Relaxed point defects in YScSe4Cu2 (P3m1)

Each is one defect in a periodic cell, named by the atoms that it adds and removes. Nearby atoms may have rearranged, and its site needn't be the most stable one. Unless it was free, the lattice is the bulk crystal's, which may come from another functional.

One interstitial H atom (Cu14HSc7Se28Y7, charge +1), loosely relaxed in r2SCAN:
57
Lattice="10.0053 -3.4659 0 8.0042 6.9319 0 0 0 12.6836" pbc="T T T"
Y 11.995 0.094 0.039
Y 4.033 -0.067 0.15
Y 7.987 6.891 0.062
Se 10.007 -1.14 1.732
Se 8 2.31 1.737
Se 6.036 -1.161 1.785
Se 3.994 2.325 1.755
Se 12.017 2.349 1.765
Se 16.01 2.316 1.761
Se 9.996 5.774 1.795
Cu 8.041 -2.32 2.535
Cu 1.995 1.171 2.519
Cu 6.001 1.165 2.517
Cu 10.016 1.172 2.51
Cu 13.996 1.163 2.526
Cu 7.995 4.608 2.528
Cu 12.02 4.651 2.544
Se 7.986 -2.298 4.919
Se 1.982 1.171 4.914
Se 5.986 1.171 4.91
Se 9.983 1.174 4.903
Se 13.995 1.175 4.916
Se 7.99 4.63 4.917
Se 11.993 4.628 4.927
Sc 3.994 0.002 6.286
Sc 7.985 0.013 6.289
Sc 11.987 0.021 6.28
Sc 5.995 3.476 6.292
Sc 9.992 3.467 6.303
Sc 14 3.471 6.312
Sc 17.989 3.47 6.289
Se 5.999 -1.15 7.923
Se 9.974 -1.133 7.903
Se 4.004 2.326 7.902
Se 7.995 2.315 7.925
Se 12.002 2.322 7.924
Se 16.009 2.312 7.922
Se 10.003 5.768 7.916
Cu 1.976 1.17 8.515
Cu 7.992 -2.316 8.698
Cu 6 1.154 8.69
Cu 10.006 1.172 8.689
Cu 14.005 1.168 8.693
Cu 8.005 4.621 8.704
Cu 12.011 4.632 8.714
H 3.574 1.264 10.915
Se 2.022 1.244 10.982
Se 8.075 -2.315 11.112
Se 5.9 1.151 11.112
Se 9.995 1.168 11.105
Se 13.988 1.162 11.108
Se 7.997 4.652 11.117
Se 11.998 4.674 11.131
Y 7.998 0.005 12.645
Y 14.016 3.478 12.639
Y 5.993 3.476 12.668
Y 9.991 3.474 12.658

One interstitial H atom (Cu14HSc7Se28Y7, charge -1), relaxed in r2SCAN:
57
Lattice="10.0053 -3.4659 0 8.0042 6.9319 0 0 0 12.6836" pbc="T T T"
Y 8.072 -0.007 0.004
Y 13.979 3.533 0.002
Y 7.96 6.879 0.007
Se 10.041 -1.161 1.739
Se 5.997 -1.123 1.743
Se 8 2.337 1.714
Se 11.994 2.295 1.712
Se 15.986 2.286 1.739
Se 10.033 5.779 1.72
Se 4.01 2.308 2.075
Cu 8.008 -2.313 2.478
Cu 1.976 1.124 2.511
Cu 6.064 1.158 2.504
Cu 9.983 1.159 2.488
Cu 13.986 1.194 2.491
Cu 8.03 4.648 2.493
Cu 12.024 4.596 2.488
Se 8 -2.309 4.896
Se 1.98 1.147 4.94
Se 6.016 1.152 4.939
Se 10.002 1.156 4.897
Se 14 1.178 4.933
Se 7.992 4.623 4.9
Se 12 4.629 4.899
Sc 3.997 -0.007 6.3
Sc 8.008 -0.009 6.3
Sc 11.997 0.004 6.297
Sc 6.002 3.467 6.3
Sc 9.999 3.462 6.285
Sc 14.001 3.474 6.296
Sc 17.995 3.457 6.303
Se 6.006 -1.17 7.91
Se 9.997 -1.147 7.911
Se 4.003 2.308 7.929
Se 8.022 2.314 7.908
Se 11.996 2.32 7.907
Se 16.024 2.314 7.913
Se 10.005 5.757 7.905
Cu 8.008 -2.315 8.729
Cu 1.988 1.144 8.656
Cu 6.015 1.152 8.656
Cu 10.01 1.155 8.745
Cu 14.013 1.164 8.657
Cu 8.013 4.613 8.746
Cu 12.012 4.621 8.742
Se 1.838 1.057 11.038
Se 6.166 1.059 11.04
Se 13.994 1.351 11.04
Se 8.004 -2.307 11.125
Se 10.09 1.123 11.135
Se 7.924 4.565 11.134
Se 11.983 4.724 11.13
H 3.996 2.315 12.099
Y 12.196 -0.112 12.594
Y 3.998 0.217 12.608
Y 5.807 3.357 12.59
Y 10.003 3.467 12.629

One interstitial H atom (Cu14HSc7Se28Y7, atomic moments summing to 0.8 μB), loosely relaxed in r2SCAN:
57
Lattice="10.0053 -3.4659 0 8.0042 6.9319 0 0 0 12.6836" pbc="T T T"
H 1.994 1.146 0.744
Se 5.96 -1.159 1.72
Se 8 2.302 1.728
Se 12.028 2.252 1.727
Se 16.038 2.338 1.724
Se 9.894 -1.096 1.814
Se 4.109 2.367 1.817
Se 10.015 5.638 1.815
Cu 1.999 1.155 2.368
Cu 7.93 -2.306 2.52
Cu 6.049 1.123 2.521
Cu 9.998 1.208 2.523
Cu 14.068 1.203 2.529
Cu 12.045 4.533 2.527
Cu 7.97 4.584 2.52
Se 1.995 1.145 4.819
Se 7.977 -2.32 4.92
Se 6.009 1.146 4.918
Se 9.991 1.155 4.919
Se 14.011 1.164 4.924
Se 7.992 4.601 4.916
Se 12.01 4.595 4.921
Sc 4.006 -0.021 6.273
Sc 7.991 -0.012 6.315
Sc 12.003 -0.005 6.271
Sc 10.001 3.449 6.313
Sc 6.005 3.458 6.313
Sc 14.001 3.453 6.335
Sc 7.987 6.917 6.271
Se 5.998 -1.161 7.935
Se 9.999 -1.169 7.891
Se 4.01 2.305 7.892
Se 8.007 2.297 7.942
Se 12.007 2.287 7.932
Se 16.026 2.3 7.931
Se 10.011 5.752 7.891
Cu 2.007 1.142 8.568
Cu 8.005 -2.319 8.726
Cu 5.998 1.15 8.728
Cu 10.007 1.132 8.723
Cu 14.025 1.145 8.72
Cu 8.023 4.608 8.732
Cu 12.008 4.605 8.73
Se 1.99 1.146 10.936
Se 8.025 -2.331 11.128
Se 10.009 1.108 11.127
Se 13.978 1.131 11.124
Se 5.954 1.156 11.128
Se 8.03 4.642 11.132
Se 11.995 4.643 11.132
Y 7.963 -0.012 12.64
Y 10.017 3.423 12.648
Y 6.012 3.483 12.641
Y 14.001 3.453 12.645
Y 12.002 -0.121 12.668
Y 0.087 0.044 12.681
Y 3.897 0.045 12.681
